Relaxed surfaces of NbNi3 (Pmmn)

Miller indices refer to the conventional cell with roughly a = 5.1 Å, b = 4.2 Å, c = 4.5 Å. A slab's termination, or an adsorbate's site, needn't be the most stable one. Unless it was free, the lattice is the bulk crystal's, which may come from another functional.

A (001) slab (4 Nb and 12 Ni atoms), relaxed in r2SCAN:
16
Lattice="4.2147 0 0 0 5.0646 0 0 0 22.374" pbc="T T F"
Ni 0 1.249 7.471
Ni 0 3.816 7.471
Ni 2.107 0 8.062
Nb 2.107 2.532 8.262
Nb 0 0 9.579
Ni 0 2.532 9.796
Ni 2.107 1.283 10.463
Ni 2.107 3.782 10.463
Ni 0 1.25 11.911
Ni 0 3.815 11.911
Ni 2.107 0 12.578
Nb 2.107 2.532 12.795
Nb 0 0 14.112
Ni 0 2.532 14.312
Ni 2.107 1.284 14.903
Ni 2.107 3.781 14.903

A (001) slab with C added as an adsorbate (1 C, 8 Nb and 24 Ni atoms), relaxed in r2SCAN with the first 16 atoms held:
33
Lattice="4.2147 5.0646 0 -4.2147 5.0646 0 0 0 22.374" pbc="T T F"
Ni 0 1.249 6.221
Ni 0 3.816 6.221
Ni 0 6.313 6.221
Ni 0 8.88 6.221
Ni -2.107 5.065 6.812
Ni 2.107 5.065 6.812
Nb -2.107 2.532 7.012
Nb 2.107 2.532 7.012
Nb 0 0 8.329
Nb 0 5.065 8.329
Ni 0 2.532 8.546
Ni 0 7.597 8.546
Ni -2.107 3.782 9.213
Ni 2.107 3.782 9.213
Ni -2.107 6.347 9.213
Ni 2.107 6.347 9.213
Ni 0.016 1.27 10.662
Ni -0.016 3.794 10.662
Ni -0.016 6.335 10.662
Ni 0.016 8.859 10.662
Ni 2.107 5.065 11.231
Ni -2.107 5.065 11.296
Nb -2.107 2.532 11.613
Nb 2.107 2.532 11.613
Nb -4.209 5.065 12.853
Nb -0.005 5.065 12.853
Ni 0 2.532 13.095
Ni 0 7.597 13.095
C 2.107 5.065 13.154
Ni -2.107 3.86 13.682
Ni -2.107 6.269 13.682
Ni 2.107 3.482 14.008
Ni 2.107 6.647 14.008

A (001) slab with C added as an adsorbate (1 C, 8 Nb and 24 Ni atoms), relaxed in r2SCAN with the first 16 atoms held:
33
Lattice="4.2147 5.0646 0 -4.2147 5.0646 0 0 0 22.374" pbc="T T F"
Ni 0 1.249 6.221
Ni 0 3.816 6.221
Ni 0 6.313 6.221
Ni 0 8.88 6.221
Ni -2.107 5.065 6.812
Ni 2.107 5.065 6.812
Nb -2.107 2.532 7.012
Nb 2.107 2.532 7.012
Nb 0 0 8.329
Nb 0 5.065 8.329
Ni 0 2.532 8.546
Ni 0 7.597 8.546
Ni -2.107 3.782 9.213
Ni 2.107 3.782 9.213
Ni -2.107 6.347 9.213
Ni 2.107 6.347 9.213
Ni 0 8.869 10.61
Ni 0 1.239 10.665
Ni 0 3.795 10.69
Ni 0 6.291 10.654
Ni -2.1 5.073 11.35
Ni 2.1 5.073 11.35
Nb -2.059 7.599 11.543
Nb 2.059 7.599 11.543
Ni 0 2.623 12.927
Nb 0 5.091 12.898
Nb 0 9.909 12.864
Ni 0 7.449 13.25
Ni -2.12 3.774 13.662
Ni 2.12 3.774 13.662
Ni -2.332 6.344 13.727
Ni 2.332 6.344 13.727
C 0 1.377 14.215

A (001) slab (8 Nb and 24 Ni atoms), relaxed in r2SCAN with the first 16 atoms held:
32
Lattice="4.2147 5.0646 0 -4.2147 5.0646 0 0 0 22.374" pbc="T T F"
Ni 0 1.249 6.221
Ni 0 3.816 6.221
Ni 0 6.313 6.221
Ni 0 8.88 6.221
Ni -2.107 5.065 6.812
Ni 2.107 5.065 6.812
Nb -2.107 2.532 7.012
Nb 2.107 2.532 7.012
Nb 0 0 8.329
Nb 0 5.065 8.329
Ni 0 2.532 8.546
Ni 0 7.597 8.546
Ni -2.107 3.782 9.213
Ni 2.107 3.782 9.213
Ni -2.107 6.347 9.213
Ni 2.107 6.347 9.213
Ni -0.001 1.25 10.661
Ni 0.001 3.815 10.661
Ni 0.001 6.314 10.661
Ni -0.001 8.879 10.661
Ni -2.107 5.065 11.332
Ni 2.107 5.065 11.328
Nb -2.107 2.534 11.542
Nb -2.107 7.595 11.542
Nb -4.214 5.065 12.866
Nb -0.001 5.065 12.866
Ni 0 2.532 13.064
Ni 0 7.597 13.064
Ni 2.107 3.781 13.648
Ni 2.107 6.348 13.648
Ni -2.107 3.782 13.651
Ni -2.107 6.347 13.651

A (001) slab with O added as an adsorbate (8 Nb, 24 Ni and 1 O atoms), relaxed in r2SCAN with the first 16 atoms held:
33
Lattice="4.2147 5.0646 0 -4.2147 5.0646 0 0 0 22.374" pbc="T T F"
Ni 0 1.249 6.221
Ni 0 3.816 6.221
Ni 0 6.313 6.221
Ni 0 8.88 6.221
Ni -2.107 5.065 6.812
Ni 2.107 5.065 6.812
Nb -2.107 2.532 7.012
Nb 2.107 2.532 7.012
Nb 0 0 8.329
Nb 0 5.065 8.329
Ni 0 2.532 8.546
Ni 0 7.597 8.546
Ni -2.107 3.782 9.213
Ni 2.107 3.782 9.213
Ni -2.107 6.347 9.213
Ni 2.107 6.347 9.213
Ni 0.014 1.247 10.681
Ni -0.009 3.813 10.659
Ni -0.009 6.316 10.66
Ni 0.014 8.882 10.681
Ni -2.108 5.065 11.325
Ni 2.101 5.064 11.296
Nb 2.106 2.532 11.531
Nb 2.106 7.597 11.531
Nb 0.063 5.064 12.836
Ni -0.048 2.555 13.025
Nb 4.187 5.064 12.99
Ni -0.048 7.573 13.025
Ni 2.112 3.779 13.647
Ni 2.112 6.349 13.646
Ni -2.004 3.778 13.766
Ni -2.004 6.35 13.766
O -3.101 5.064 14.536

A (001) slab with O added as an adsorbate (8 Nb, 24 Ni and 1 O atoms), relaxed in r2SCAN with the first 16 atoms held:
33
Lattice="4.2147 5.0646 0 -4.2147 5.0646 0 0 0 22.374" pbc="T T F"
Ni 0 1.249 6.221
Ni 0 3.816 6.221
Ni 0 6.313 6.221
Ni 0 8.88 6.221
Ni -2.107 5.065 6.812
Ni 2.107 5.065 6.812
Nb -2.107 2.532 7.012
Nb 2.107 2.532 7.012
Nb 0 0 8.329
Nb 0 5.065 8.329
Ni 0 2.532 8.546
Ni 0 7.597 8.546
Ni -2.107 3.782 9.213
Ni 2.107 3.782 9.213
Ni -2.107 6.347 9.213
Ni 2.107 6.347 9.213
Ni 0 6.291 10.649
Ni 0.002 8.866 10.623
Ni 0.002 1.24 10.669
Ni -0.004 3.785 10.71
Ni -2.123 5.076 11.348
Ni 2.121 5.075 11.348
Nb -2.07 7.608 11.513
Nb 2.079 7.602 11.521
Nb -0.004 5.118 12.86
Nb 0 10.06 12.922
Ni 0.005 2.622 13.007
Ni -0.01 7.569 13.159
Ni -2.14 3.787 13.622
Ni 2.148 3.818 13.626
Ni -2.139 6.413 13.692
Ni 2.107 6.367 13.672
O 0.178 1.263 14.31
